Relaxed point defects in Ca8Al8O19 (Cm)

Each is one defect in a periodic cell, named by the atoms that it adds and removes. Nearby atoms may have rearranged, and its site needn't be the most stable one. Unless it was free, the lattice is the bulk crystal's, which may come from another functional.

O in place of one Al atom (Al23Ca24O58, charge -5), loosely relaxed in r2SCAN:
105
Lattice="-7.7813 0 7.4476 3.5153 7.2006 7.4614 -3.5153 7.2006 -7.4614" pbc="T T T"
Al -5.625 7.202 -5.151
Ca -3.547 5.121 -3.917
Ca -3.551 9.279 -3.911
O -1.839 5.517 -2.281
Al -5.026 7.2 -2.254
O -1.846 8.885 -2.279
O -3.72 3.679 -1.951
Al -1.802 3.683 -2.01
O -3.72 10.727 -1.951
Al -1.802 10.72 -2.009
O -5.722 5.659 -1.818
O -5.717 8.744 -1.819
Al -9.535 7.201 -1.592
Al -1.694 7.201 -1.633
O -3.554 7.198 -1.247
O -1.858 3.795 -0.098
Ca -7.355 5.216 -0.144
Ca -3.756 5.246 -0.069
O -8.556 7.202 -0.115
Ca -7.351 9.185 -0.146
Ca -3.756 9.156 -0.073
O -1.858 10.604 -0.098
Ca -0.141 2.098 -0.002
Ca -0.139 12.298 -0.001
O -1.214 7.2 0.126
O -5.548 5.627 1.361
O -5.546 8.774 1.362
O -1.764 1.565 1.579
Al -9.051 7.199 1.604
O -1.761 12.844 1.573
O -3.798 3.531 1.749
Al -5.685 3.655 1.718
O -7.593 3.787 1.74
O -7.594 10.61 1.741
Al -5.684 10.747 1.717
O -3.797 10.873 1.748
Al -1.943 3.748 1.803
O -0.065 3.794 1.767
Al -1.54 7.201 1.811
Al -1.943 10.646 1.803
O -0.066 10.604 1.768
O -9.845 5.672 1.882
O -9.846 8.725 1.887
O -2.212 5.625 2.119
O -2.215 8.776 2.12
Al -5.686 7.2 2.195
O -7.515 7.201 2.434
O 0.004 7.202 2.733
Ca -4.008 2.056 3.597
O -1.98 3.452 3.642
O -5.737 3.751 3.577
O -5.737 10.652 3.575
O -1.98 10.952 3.642
Ca -4.008 12.346 3.597
Ca -3.911 5.246 3.81
Ca -0.224 5.153 3.782
Ca -3.915 9.151 3.815
Ca -0.227 9.248 3.786
Ca -7.433 5.479 4.042
Ca -7.437 8.928 4.033
O -5.743 1.55 5.124
O -5.744 12.85 5.127
O -2.036 5.68 5.285
Al 2.168 7.2 5.272
O -2.036 8.717 5.285
O -7.718 3.496 5.483
Al -5.784 3.518 5.502
O -3.901 3.497 5.496
Al -2.066 3.498 5.496
O -7.717 7.205 5.456
O -7.717 10.899 5.481
Al -5.783 10.882 5.5
O -3.9 10.907 5.495
Al -2.066 10.912 5.496
O 1.469 5.623 5.627
O 1.463 8.774 5.63
O -5.701 5.32 5.683
O -5.693 9.079 5.675
Al -2.053 7.199 6.15
Ca -7.44 9.017 7.149
Ca -7.447 5.375 7.159
O -2.099 3.738 7.328
Ca -0.064 5.078 7.341
Ca -0.069 9.325 7.34
O -2.099 10.665 7.327
O -5.892 3.293 7.374
Ca -4.114 5.144 7.37
O -3.253 7.199 7.432
O -0.766 7.2 7.401
Ca -4.109 9.257 7.367
O -5.892 11.1 7.372
Al -1.874 7.201 8.88
O -5.753 5.67 8.971
O -5.751 8.736 8.972
Al -5.953 3.482 9.22
Al -5.953 10.906 9.219
O -2.344 5.554 9.379
O -2.342 8.849 9.377
Al -6.015 7.202 9.792
O -0.343 7.201 10.078
Ca -4.022 5.015 10.94
Ca -4.019 9.387 10.941
O -6.042 3.774 11.043
O -6.043 10.623 11.043
O -4.195 7.2 13.839

O in place of one Al atom (Al23Ca24O58, charge +2, atomic moments summing to 0.4 μB), loosely relaxed in r2SCAN:
105
Lattice="-7.7813 0 7.4476 3.5153 7.2006 7.4614 -3.5153 7.2006 -7.4614" pbc="T T T"
Al -5.622 7.2 -5.268
Ca -3.575 5.227 -3.801
Ca -3.578 9.174 -3.796
O -1.713 5.645 -2.186
O -1.713 8.753 -2.187
Al -1.837 3.572 -1.981
O -5.831 5.601 -1.961
O -5.83 8.797 -1.963
Al -1.837 10.832 -1.98
O -3.709 3.753 -1.949
O -3.71 10.648 -1.948
Al -2.027 7.199 -1.45
Al -5.497 7.2 -1.346
O -3.748 7.2 -0.921
Ca -7.512 5.125 -0.2
Ca -7.514 9.274 -0.202
O -1.871 3.672 -0.1
O -1.871 10.729 -0.1
Ca -0.039 2.019 0.03
O -0.982 7.2 -0.009
Ca -0.034 12.382 0.032
Ca -3.755 5.082 0.064
O -6.581 7.2 0.116
Ca -3.754 9.318 0.063
O -1.762 1.557 1.53
O -9.08 7.219 1.513
O -1.756 12.844 1.532
O -5.292 5.553 1.741
Al -1.472 7.2 1.69
O -5.288 8.845 1.742
O -3.825 3.351 1.77
Al -1.946 3.488 1.77
Al -5.697 3.615 1.777
O -0.03 3.66 1.778
O -7.616 3.815 1.767
Al -5.883 7.2 1.776
O -7.616 10.579 1.768
O -0.027 10.74 1.777
Al -5.697 10.782 1.777
Al -1.944 10.912 1.77
O -3.825 11.05 1.77
O -2.169 5.614 1.941
O -9.802 5.999 1.918
O -9.824 8.43 1.91
O -2.165 8.789 1.94
O 0.001 7.2 2.701
O -6.408 7.2 3.522
O -2.004 3.44 3.613
Ca -3.78 5.114 3.563
Ca -3.777 9.286 3.563
O -2.003 10.961 3.613
Ca -3.965 2.037 3.746
O -5.791 3.693 3.654
Ca -0.239 5.103 3.707
Ca -7.77 5.248 3.69
Ca -7.769 9.153 3.694
Ca -0.238 9.297 3.706
O -5.79 10.707 3.654
Ca -3.966 12.363 3.747
O -1.881 5.582 5.232
Al -5.728 7.2 5.201
Al 2.099 7.2 5.228
O -1.88 8.816 5.23
O -5.606 1.551 5.396
O -5.605 12.848 5.4
O -7.747 3.439 5.495
Al -2.074 3.551 5.485
Al -5.876 3.689 5.507
O -3.981 3.766 5.507
O 1.389 5.628 5.534
O 1.39 8.773 5.532
O -3.981 10.633 5.507
Al -5.875 10.711 5.507
Al -2.072 10.849 5.484
O -7.747 10.962 5.496
O -6.166 5.594 5.704
O -4.011 7.2 5.71
O -6.167 8.806 5.704
Al -2.231 7.2 5.771
Ca -0.208 5.187 7.232
Ca -0.207 9.213 7.231
Ca -7.775 5.129 7.287
Ca -7.778 9.27 7.285
O -5.908 3.497 7.38
O -2.149 3.692 7.36
Ca -4.045 5.216 7.373
O -1.458 7.201 7.38
Ca -4.042 9.182 7.371
O -2.148 10.705 7.359
O -5.907 10.902 7.381
O -5.712 5.652 9.055
Al -1.824 7.2 9.114
O -5.711 8.742 9.055
Al -5.944 3.782 9.204
Al -5.942 10.607 9.203
O -2.54 5.628 9.377
O -2.539 8.772 9.376
Al -6.037 7.197 9.827
O -0.316 7.199 10.07
O -6.02 3.661 11.043
Ca -4.062 5.054 10.995
Ca -4.06 9.344 10.997
O -6.02 10.742 11.04
Al -2.715 7.199 13.067
O -4.264 7.199 13.814

O in place of one Al atom (Al23Ca24O58, charge -2, atomic moments summing to 0.4 μB), loosely relaxed in r2SCAN:
105
Lattice="-7.7813 0 7.4476 3.5153 7.2006 7.4614 -3.5153 7.2006 -7.4614" pbc="T T T"
Ca -3.657 5.175 -3.95
Ca -3.646 9.227 -3.944
O -1.574 5.665 -2.191
O -1.578 8.739 -2.19
Al -1.796 3.75 -1.985
O -3.701 3.836 -1.957
Al -5.041 7.2 -2.027
O -3.703 10.566 -1.955
Al -1.797 10.661 -1.982
O -5.792 5.659 -1.903
O -5.793 8.739 -1.891
Al -9.509 7.2 -1.545
Al -1.879 7.201 -1.447
O -3.602 7.199 -0.982
Ca -7.415 5.172 -0.18
Ca -7.419 9.23 -0.176
O -1.879 3.808 -0.096
O -1.88 10.592 -0.093
Ca -0.166 2.046 -0.007
O -8.54 7.2 -0.04
O -0.917 7.2 0.046
Ca -0.168 12.354 -0.002
Ca -3.857 5.191 0.077
Ca -3.859 9.209 0.074
O -5.657 5.652 1.366
O -5.655 8.762 1.381
O -1.883 1.54 1.532
O -1.879 12.874 1.533
Al -5.744 3.601 1.747
Al -9.059 7.2 1.663
Al -1.478 7.198 1.73
Al -5.743 10.793 1.747
O -3.843 3.531 1.768
Al -1.981 3.747 1.8
O -0.102 3.73 1.797
O -7.624 3.816 1.79
O -7.626 10.587 1.79
Al -1.982 10.639 1.8
O -0.102 10.668 1.796
O -3.84 10.87 1.768
O -9.882 5.691 1.913
O -9.88 8.71 1.913
O -2.234 5.648 1.981
O -2.239 8.745 1.978
Al -5.84 7.202 2.147
O -7.58 7.202 2.635
O -0.027 7.2 2.754
O -4.823 7.197 3.511
O -2.007 3.503 3.645
O -5.751 3.74 3.61
O -5.753 10.663 3.61
O -2.006 10.891 3.643
Ca -4.011 2.059 3.658
Ca -4.008 12.342 3.656
Ca -0.155 5.125 3.78
Ca -3.889 5.256 3.769
Ca -3.896 9.142 3.77
Ca -0.148 9.273 3.781
Ca -7.466 5.283 3.91
Ca -7.476 9.125 3.905
O -5.693 1.567 5.209
O -5.69 12.834 5.209
Al 2.13 7.196 5.261
O -1.831 5.661 5.379
O -1.829 8.742 5.38
O -7.753 3.42 5.501
Al -5.833 3.545 5.527
Al -2.077 3.535 5.501
O -3.926 3.631 5.522
O -3.926 10.768 5.52
Al -5.833 10.856 5.526
Al -2.076 10.86 5.498
O -7.752 10.983 5.503
O 1.411 5.622 5.618
O 1.409 8.769 5.614
O -5.947 5.372 5.739
O -5.948 9.028 5.735
Al -1.881 7.201 6.198
Ca -0.126 9.427 7.245
O -2.123 3.71 7.34
Ca -0.128 4.975 7.251
Ca -7.53 5.172 7.312
Ca -7.528 9.228 7.31
O -2.122 10.69 7.339
O -5.921 3.308 7.408
Ca -4.196 5.202 7.384
O -3.116 7.201 7.427
Ca -4.199 9.198 7.383
O -5.919 11.091 7.408
O -0.567 7.202 7.637
Al -1.974 7.201 8.969
Al 0.838 7.205 9.037
O -5.782 5.635 9.067
O -5.779 8.758 9.067
Al -5.971 3.428 9.255
Al -5.969 10.98 9.255
O -2.422 5.539 9.395
O -2.424 8.864 9.396
Al -6.046 7.197 9.832
O -0.47 7.202 10.185
Ca -4.069 5.063 10.979
Ca -4.073 9.338 10.979
O -6.048 3.641 11.086
O -6.048 10.762 11.084
O -4.206 7.198 13.803

O in place of one Al atom (Al23Ca24O58, charge -4, atomic moments summing to 0.4 μB), loosely relaxed in r2SCAN:
105
Lattice="-7.7813 0 7.4476 3.5153 7.2006 7.4614 -3.5153 7.2006 -7.4614" pbc="T T T"
Al -5.683 7.196 -5.152
Ca -3.627 5.13 -3.934
Ca -3.627 9.263 -3.934
O -1.55 5.644 -2.18
Al -5.111 7.196 -2.235
O -1.549 8.75 -2.179
Al -1.814 3.67 -1.972
O -3.68 3.862 -1.957
O -3.68 10.531 -1.957
Al -1.813 10.725 -1.973
O -5.823 5.647 -1.845
O -5.824 8.746 -1.847
Al -9.506 7.196 -1.541
Al -1.902 7.197 -1.48
O -3.64 7.197 -1.135
Ca -7.415 5.145 -0.187
Ca -7.415 9.248 -0.188
O -1.873 3.764 -0.094
O -1.873 10.63 -0.094
Ca -0.162 2.045 0.017
Ca -3.885 5.175 0.022
O -8.541 7.197 -0.037
O -0.969 7.197 0.039
Ca -3.884 9.219 0.022
Ca -0.161 12.348 0.019
O -5.633 5.643 1.471
O -5.632 8.751 1.472
O -1.765 1.566 1.627
Al -9.101 7.197 1.65
O -1.766 12.826 1.626
Al -5.736 3.546 1.743
Al -1.529 7.197 1.73
Al -5.736 10.847 1.743
O -3.844 3.49 1.752
Al -1.994 3.713 1.796
O -7.636 3.779 1.777
O -0.095 3.782 1.795
O -7.636 10.613 1.776
O -0.095 10.611 1.795
Al -1.994 10.68 1.796
O -3.844 10.903 1.752
O -2.281 5.64 1.936
O -9.874 5.662 1.897
O -9.874 8.732 1.896
O -2.281 8.753 1.935
Al -5.917 7.197 2.181
O -7.643 7.197 2.646
O -0.056 7.197 2.735
O -2.011 3.508 3.642
O -5.78 3.701 3.598
O -5.78 10.693 3.597
O -2.011 10.886 3.643
Ca -4.01 2.054 3.652
Ca -4.01 12.34 3.651
Ca -0.199 5.138 3.807
Ca -7.56 5.202 3.846
Ca -3.912 5.307 3.772
Ca -3.911 9.086 3.772
Ca -7.56 9.192 3.846
Ca -0.199 9.255 3.808
O -3.464 7.197 4.666
O -5.693 1.553 5.208
O -5.692 12.839 5.208
Al 2.126 7.196 5.27
O -7.761 3.372 5.49
Al -5.853 3.549 5.498
O -3.954 3.649 5.512
Al -2.07 3.601 5.512
O -1.724 5.483 5.486
O -1.725 8.91 5.486
O -3.954 10.744 5.512
Al -5.853 10.845 5.498
Al -2.07 10.793 5.512
O -7.761 11.022 5.49
O 1.435 5.61 5.602
O 1.435 8.783 5.602
O -6.03 5.374 5.659
O -6.03 9.019 5.658
Al -2.223 7.196 5.934
Ca -0.155 5.117 7.274
Ca -7.593 5.168 7.257
Ca -4.227 5.233 7.309
Ca -7.594 9.225 7.256
Ca -4.227 9.161 7.308
Ca -0.156 9.277 7.273
O -5.935 3.338 7.388
O -2.143 3.659 7.365
O -3.256 7.197 7.436
O -0.813 7.197 7.399
O -2.144 10.734 7.366
O -5.934 11.055 7.389
Al -1.923 7.196 8.817
O -5.799 5.636 9.041
O -5.799 8.759 9.043
Al -5.983 3.506 9.235
Al -5.983 10.884 9.236
O -2.4 5.562 9.392
O -2.4 8.831 9.392
Al -6.076 7.196 9.806
O -0.378 7.197 10.114
Ca -4.056 5.104 10.958
Ca -4.055 9.289 10.959
O -6.04 3.667 11.077
O -6.041 10.726 11.077
O -4.203 7.196 13.809
